Relaxed surfaces of CuNbTe2 (P21/m)

Miller indices refer to the conventional cell with roughly a = 6.8 Å, b = 3.8 Å, c = 7.3 Å, beta = 108.1°. A slab's termination, or an adsorbate's site, needn't be the most stable one. Unless it was free, the lattice is the bulk crystal's, which may come from another functional.

A (10-1) slab (6 Cu, 6 Nb and 12 Te atoms), relaxed in r2SCAN:
24
Lattice="3.8511 0 0 0 8.2611 0 0 0 29.524" pbc="T T F"
Te 2.888 2.956 7.283
Te 2.888 6.898 7.443
Nb 0.963 4.814 8.151
Cu 2.888 0.859 8.89
Cu 0.963 7.472 9.171
Nb 2.888 3.519 10.079
Te 0.963 1.366 10.646
Te 0.963 5.413 10.808
Te 2.888 3.223 13.138
Te 2.888 7.439 13.09
Nb 0.963 1.074 13.739
Cu 2.888 5.393 14.686
Cu 0.963 3.783 14.838
Nb 2.888 8.101 15.785
Te 0.963 1.736 16.434
Te 0.963 5.952 16.386
Te 2.888 3.762 18.716
Te 2.888 7.809 18.878
Nb 0.963 5.656 19.445
Cu 2.888 1.703 20.353
Cu 0.963 0.055 20.634
Nb 2.888 4.362 21.373
Te 0.963 2.278 22.081
Te 0.963 6.219 22.241

A (112) slab (10 Cu, 10 Nb and 20 Te atoms), relaxed in r2SCAN:
40
Lattice="7.8008 0 0 1.7931 10.4729 0 0 0 25.0735" pbc="T T F"
Te 1.8 9.246 7.309
Te 5.694 9.793 7.484
Nb 1.499 0.84 8.263
Te 3.846 2.805 8.291
Cu 4.085 5.318 8.323
Cu 5.562 7.413 8.261
Te 7.693 3.002 8.391
Nb 6.205 0.696 8.485
Te 7.728 6.784 9.506
Te 3.707 7.208 9.968
Cu 1.882 2.916 10.133
Nb 9.147 9.134 10.096
Cu 3.761 4.442 10.516
Nb 6.113 8.818 10.571
Te 2.011 0.272 10.819
Te 5.711 0.69 11.131
Te 5.952 4.307 11.778
Te 1.798 4.738 12.148
Nb 7.277 6.722 12.286
Cu 7.853 0.317 12.505
Cu 1.848 2.189 12.568
Nb 4.218 6.258 12.788
Te 1.896 8.242 12.925
Te 5.543 8.673 13.295
Te 3.991 1.817 13.942
Te 7.691 2.235 14.255
Nb 5.382 4.162 14.503
Cu 7.734 8.538 14.558
Cu 1.812 10.064 14.941
Nb 2.348 3.845 14.977
Te 7.788 5.772 15.106
Te 3.768 6.196 15.567
Nb 3.497 1.81 16.588
Te 3.802 9.977 16.683
Nb 0.402 1.667 16.811
Cu 5.933 5.566 16.812
Cu 7.41 7.662 16.751
Te 7.649 10.175 16.783
Te 5.801 3.186 17.589
Te 1.894 3.734 17.764

A (010) slab (6 Cu, 6 Nb and 12 Te atoms), relaxed in r2SCAN with the first 8 atoms held:
24
Lattice="6.7839 0 0 -2.3105 6.9451 0 0 0 24.4077" pbc="T T F"
Te -0.633 2.022 11.241
Nb 3.429 3.431 11.241
Te 1.534 5.463 11.241
Cu 3.987 6.306 11.241
Cu 0.487 0.639 13.167
Te 2.939 1.482 13.167
Nb 1.044 3.514 13.167
Te 5.106 4.923 13.167
Te 1.617 4.791 6.848
Te 5.838 1.825 7.154
Cu 3.38 6.297 7.761
Nb 3.579 3.368 7.985
Cu 0.299 0.786 9.18
Nb 1.086 3.518 9.348
Te -1.611 5.095 9.265
Te 2.819 1.33 9.506
Te 1.654 5.615 14.902
Te 6.085 1.85 15.143
Nb 3.387 3.427 15.06
Cu 4.175 6.16 15.228
Nb 0.894 3.577 16.423
Cu 1.093 0.648 16.646
Te -1.364 5.12 17.254
Te 2.857 2.154 17.56

A (001) slab (4 Cu, 4 Nb and 8 Te atoms), relaxed in r2SCAN:
16
Lattice="3.8511 0 0 0 6.7839 0 0 0 27.3915" pbc="T T F"
Cu 0.963 2.747 7.685
Te 0.963 5.227 8.142
Te 2.888 1.604 8.794
Nb 2.888 5.722 10.149
Nb 0.963 3.364 10.303
Te 0.963 0.625 11.664
Te 2.888 3.871 12.233
Cu 2.888 6.326 13.045
Cu 0.963 0.458 14.347
Te 0.963 2.913 15.159
Te 2.888 6.159 15.728
Nb 2.888 3.42 17.089
Nb 0.963 1.062 17.243
Te 0.963 5.179 18.597
Te 2.888 1.557 19.249
Cu 2.888 4.037 19.706

A (113) slab (12 Cu, 12 Nb and 24 Te atoms), relaxed in r2SCAN:
48
Lattice="7.8008 0 0 3.6943 13.1683 0 0 0 25.7455" pbc="T T F"
Te 3.699 13.04 7.316
Te 3.906 0.46 7.49
Cu 7.54 11.207 8.001
Nb 1.506 1.754 8.592
Nb 6.194 1.57 8.791
Te 3.83 3.686 8.953
Te 7.684 3.853 9.083
Te 9.65 10.192 9.058
Cu 4.053 6.154 9.41
Te 5.603 10.599 9.53
Cu 5.582 8.101 9.74
Nb 11.046 12.424 10.039
Nb 7.997 12.006 10.488
Cu 1.86 3.465 10.792
Te 7.77 7.396 10.831
Te 2.013 0.741 11.011
Te 5.702 1.081 11.391
Cu 3.722 4.917 11.418
Te 3.696 7.746 11.371
Nb 9.153 9.674 11.787
Nb 6.141 9.229 12.218
Te 5.928 4.545 12.586
Cu 7.856 0.509 12.679
Te 3.805 11.094 12.658
Cu 1.846 2.336 13.066
Te 1.791 4.919 13.088
Te 7.468 11.469 13.16
Nb 7.255 6.785 13.528
Nb 4.243 6.339 13.959
Cu 9.675 11.097 14.328
Te 4 1.764 14.354
Te 9.7 8.268 14.374
Te 7.689 2.105 14.735
Te 5.626 8.618 14.915
Cu 3.736 12.549 14.953
Nb 5.4 4.007 15.258
Nb 2.35 3.59 15.707
Cu 7.814 7.913 16.006
Te 7.793 5.415 16.216
Cu 9.344 9.86 16.335
Te 3.747 5.821 16.687
Te 5.712 12.161 16.662
Te 9.566 12.328 16.793
Nb 3.508 1.275 16.954
Nb 0.396 1.091 17.154
Cu 5.856 4.807 17.745
Te 5.796 2.386 18.256
Te 1.896 2.973 18.429

A (111) slab (8 Cu, 8 Nb and 16 Te atoms), relaxed in r2SCAN:
32
Lattice="7.8008 0 0 -0.1081 8.27 0 0 0 25.7218" pbc="T T F"
Cu 7.645 8.172 7.693
Te 7.676 5.774 8.291
Te 3.768 6.12 8.445
Te 3.866 1.739 8.466
Te -0.026 2.276 8.491
Nb 5.349 3.976 8.862
Nb 2.301 3.904 9.078
Cu 7.647 8.206 10.018
Cu 5.836 6.506 10.082
Nb 3.47 2.412 11.197
Te 2.01 8.25 11.314
Te 5.801 0.497 11.537
Te 5.903 4.131 11.473
Te 1.769 4.596 11.629
Nb 0.401 2.153 11.755
Cu 5.765 6.439 12.651
Cu 3.917 4.646 13.071
Nb 1.588 0.663 13.967
Te 0.112 6.489 14.093
Te 3.988 2.319 14.184
Te 3.779 6.954 14.249
Te 7.672 2.835 14.407
Nb 6.32 0.403 14.525
Cu 3.846 4.58 15.64
Cu 2.035 2.879 15.704
Nb 7.381 7.181 16.644
Nb 4.333 7.11 16.86
Te 2.015 0.539 17.231
Te 5.924 1.076 17.255
Te 5.913 4.966 17.277
Te 2.005 5.311 17.431
Cu 2.037 2.914 18.029

A (110) slab (8 Cu, 8 Nb and 16 Te atoms), relaxed in r2SCAN:
32
Lattice="7.3194 0 0 2.1414 7.5011 0 0 0 26.3861" pbc="T T F"
Te 6.447 2.386 7.245
Te 7.159 6.171 7.296
Cu 2.189 5.466 7.99
Nb 4.305 1.276 8.473
Cu 6.82 0.233 8.654
Nb 5.078 4.253 8.709
Te 4.122 6.98 8.852
Te 2.505 3.216 9.04
Te 5.26 0.48 10.841
Te 6.844 4.32 10.758
Cu 2.658 7.43 10.977
Nb 4.299 3.26 11.254
Nb 5.145 6.225 11.873
Cu 6.895 2.089 12.036
Te 2.619 5.212 12.33
Te 2.109 1.45 12.36
Te 5.21 2.504 14.026
Te 6.842 6.244 14.056
Cu 7.744 1.865 14.35
Nb 4.316 5.23 14.513
Nb 3.02 0.694 15.133
Cu 6.803 4.025 15.409
Te 2.06 3.474 15.546
Te 2.616 7.136 15.628
Te 4.814 0.738 17.346
Te 5.339 4.476 17.534
Cu 7.819 3.721 17.732
Nb 4.383 7.202 17.677
Nb 3.015 2.679 17.913
Cu 7.272 5.989 18.396
Te 0.872 1.569 19.141
Te 2.302 5.285 19.09

A (10-4) slab (12 Cu, 12 Nb and 24 Te atoms), relaxed in r2SCAN:
48
Lattice="3.8511 0 0 0 25.7783 0 0 0 28.4324" pbc="T T F"
Te 2.888 3.36 7.568
Cu 2.888 0.829 7.681
Te 0.963 25.669 9.014
Te 2.888 22.403 9.238
Nb 0.963 4.128 9.477
Cu 2.888 19.887 9.496
Nb 2.888 1.917 10.111
Te 2.888 6.151 10.308
Te 0.963 19.093 10.887
Nb 0.963 23.429 11.036
Te 2.888 15.913 11.17
Cu 2.888 13.406 11.366
Nb 2.888 21.205 11.827
Te 0.963 2.845 11.893
Cu 0.963 5.448 11.978
Te 2.888 25.434 12.076
Te 0.963 12.601 12.723
Cu 2.888 6.773 12.891
Te 2.888 9.369 12.907
Nb 0.963 16.915 12.976
Te 0.963 22.221 13.54
Cu 0.963 24.807 13.711
Nb 2.888 14.698 13.752
Te 2.888 18.971 13.913
Te 0.963 6.099 14.52
Cu 2.888 0.263 14.721
Nb 0.963 10.372 14.68
Te 2.888 2.85 14.893
Nb 2.888 8.155 15.457
Te 0.963 15.701 15.526
Cu 0.963 18.297 15.542
Te 2.888 12.469 15.709
Te 0.963 25.415 16.356
Cu 2.888 19.623 16.455
Te 2.888 22.225 16.54
Nb 0.963 3.866 16.605
Cu 0.963 11.665 17.066
Te 0.963 9.158 17.262
Nb 2.888 1.642 17.396
Te 2.888 5.978 17.546
Te 0.963 18.92 18.124
Nb 0.963 23.153 18.321
Cu 0.963 5.183 18.937
Nb 2.888 20.942 18.955
Te 0.963 2.667 19.195
Te 2.888 25.18 19.419
Cu 0.963 24.242 20.751
Te 0.963 21.71 20.865

A (10-3) slab (10 Cu, 10 Nb and 20 Te atoms), relaxed in r2SCAN:
40
Lattice="3.8511 0 0 0 19.3318 0 0 0 28.7494" pbc="T T F"
Te 2.888 3.449 7.423
Cu 2.888 0.938 7.76
Te 0.963 0.121 9.171
Nb 0.963 4.382 9.258
Te 2.888 16.215 9.682
Te 2.888 6.473 9.906
Nb 2.888 2.237 10.084
Cu 2.888 13.732 10.167
Nb 0.963 17.398 11.382
Cu 0.963 5.92 11.632
Te 0.963 13.061 11.623
Te 0.963 3.318 11.777
Te 2.888 0.155 12.242
Te 2.888 9.914 12.224
Cu 2.888 7.326 12.416
Nb 2.888 15.254 12.368
Nb 0.963 11.09 13.899
Cu 0.963 19.012 13.929
Te 0.963 16.419 13.983
Te 0.963 6.792 14.102
Te 2.888 13.217 14.647
Cu 2.888 0.998 14.82
Te 2.888 3.591 14.767
Nb 2.888 8.92 14.851
Cu 0.963 12.684 16.334
Nb 0.963 4.756 16.382
Te 0.963 0.523 16.507
Te 0.963 10.095 16.525
Te 2.888 16.692 16.972
Te 2.888 6.948 17.127
Cu 2.888 14.09 17.118
Nb 2.888 2.612 17.367
Cu 0.963 6.278 18.582
Nb 0.963 17.773 18.666
Te 0.963 13.537 18.843
Te 0.963 3.794 19.067
Nb 2.888 15.627 19.491
Te 2.888 0.557 19.578
Cu 0.963 19.072 20.989
Te 0.963 16.56 21.326

A (103) slab (12 Cu, 12 Nb and 24 Te atoms), relaxed in r2SCAN:
48
Lattice="3.8511 0 0 0 23.7025 0 0 0 28.114" pbc="T T F"
Te 0.963 23.337 7.447
Cu 0.963 4.165 8.071
Te 2.888 2.747 8.809
Te 0.963 6.463 9.134
Nb 0.963 21.277 9.211
Te 0.963 18.401 9.295
Nb 2.888 23.539 9.498
Cu 0.963 10.923 9.917
Te 2.888 9.449 10.599
Cu 2.888 17.513 10.608
Nb 0.963 4.097 10.743
Te 0.963 13.184 11.093
Te 2.888 21.281 11.139
Nb 2.888 6.437 11.198
Te 0.963 1.127 11.406
Cu 0.963 17.514 12.024
Cu 2.888 23.459 12.485
Nb 0.963 10.723 12.556
Te 2.888 4.106 12.734
Te 2.888 16.074 12.908
Te 0.963 7.665 13.092
Nb 2.888 13.024 13.153
Te 0.963 19.574 13.58
Cu 0.963 0.228 13.968
Cu 2.888 6.258 14.146
Te 2.888 10.614 14.534
Nb 0.963 17.164 14.961
Te 2.888 22.523 15.022
Te 0.963 14.115 15.206
Te 0.963 2.381 15.379
Cu 0.963 6.73 15.629
Nb 2.888 19.465 15.558
Cu 2.888 12.674 16.09
Te 2.888 5.359 16.708
Nb 0.963 0.049 16.916
Te 0.963 8.907 16.975
Te 2.888 17.005 17.021
Nb 2.888 2.389 17.371
Cu 0.963 12.676 17.505
Te 0.963 20.739 17.514
Cu 2.888 19.266 18.197
Nb 0.963 6.65 18.615
Te 2.888 11.788 18.819
Nb 2.888 8.911 18.903
Te 2.888 0.023 18.98
Te 0.963 3.739 19.305
Cu 2.888 2.321 20.043
Te 2.888 6.852 20.667

A (10-2) slab (6 Cu, 6 Nb and 12 Te atoms), relaxed in r2SCAN:
24
Lattice="3.8511 0 0 0 13.2273 0 0 0 26.0304" pbc="T T F"
Te 2.888 3.412 7.349
Cu 2.888 1.009 8.185
Nb 0.963 4.699 8.959
Te 2.888 6.878 9.209
Te 0.963 0.496 9.747
Nb 2.888 2.743 10.189
Te 2.888 10.716 10.909
Cu 0.963 6.668 11.007
Cu 2.888 8.196 11.524
Te 0.963 4.131 11.628
Nb 0.963 12.16 12.359
Te 2.888 1.143 12.747
Te 0.963 7.991 13.283
Nb 2.888 10.202 13.671
Te 2.888 5.003 14.403
Cu 0.963 0.939 14.506
Cu 2.888 2.466 15.023
Te 0.963 11.646 15.122
Nb 0.963 6.391 15.842
Te 2.888 8.638 16.284
Te 0.963 2.256 16.822
Nb 2.888 4.435 17.071
Cu 0.963 8.125 17.845
Te 0.963 5.722 18.681

A (102) slab (8 Cu, 8 Nb and 16 Te atoms), relaxed in r2SCAN:
32
Lattice="3.8511 0 0 0 17.3307 0 0 0 26.0205" pbc="T T F"
Te 0.963 0.346 7.265
Cu 0.963 4.885 8.495
Te 0.963 12.53 8.611
Nb 0.963 15.424 8.787
Te 2.888 3.348 9
Nb 2.888 0.316 9.324
Cu 2.888 11.483 9.808
Te 0.963 7.023 9.887
Te 2.888 15.196 10.691
Nb 0.963 4.429 11.102
Cu 0.963 11.284 11.21
Te 0.963 1.373 11.352
Nb 2.888 6.673 11.919
Te 2.888 9.764 11.948
Cu 2.888 17.212 12.26
Te 0.963 13.188 12.954
Te 2.888 4.143 13.067
Cu 0.963 0.119 13.761
Te 0.963 7.567 14.073
Nb 0.963 10.658 14.101
Te 2.888 15.958 14.668
Cu 2.888 6.046 14.81
Nb 2.888 12.902 14.918
Te 0.963 2.134 15.329
Te 2.888 10.308 16.133
Cu 0.963 5.848 16.212
Nb 0.963 17.014 16.696
Te 0.963 13.983 17.021
Nb 2.888 1.907 17.234
Te 2.888 4.801 17.41
Cu 2.888 12.445 17.525
Te 2.888 16.985 18.756
